Relaxed crystal structures

Zr3VFe8 (P3m1), relaxed in r2SCAN:
{"group": "P3m1", "cell": {"a": 4.98, "c": 8.086}, "sites": [["Zr", "1a", 0, 0, 0], ["Zr", "1a", 0, 0, 0.3839], ["Zr", "1b", "1/3", "2/3", 0.8669], ["V", "1b", "1/3", "2/3", 0.4934], ["Fe", "1c", "2/3", "1/3", 0.4398], ["Fe", "1c", "2/3", "1/3", 0.9382], ["Fe", "3d", 0.499, 0.501, 0.1914], ["Fe", "3d", 0.834, 0.166, 0.6849]]}

TiTa2Fe8Al (R3m), relaxed in r2SCAN:
{"group": "R3m", "cell": {"a": 4.804, "c": 23.564}, "sites": [["Ta", "3a", 0, 0, 0], ["Ti", "3a", 0, 0, 0.1261], ["Ta", "3a", 0, 0, 0.5033], ["Al", "3a", 0, 0, 0.627], ["Fe", "3a", 0, 0, 0.3138], ["Fe", "3a", 0, 0, 0.8139], ["Fe", "9b", 0.1668, 0.8332, 0.397], ["Fe", "9b", 0.1671, 0.8329, 0.8974]]}

GdFe3 (R-3m), relaxed in r2SCAN:
{"group": "R-3m", "cell": {"a": 5.21, "c": 24.441}, "sites": [["Gd", "3a", 0, 0, 0], ["Gd", "6c", 0, 0, 0.1421], ["Fe", "3b", 0, 0, 0.5], ["Fe", "6c", 0, 0, 0.3323], ["Fe", "18h", 0.1684, 0.8316, 0.2533]]}
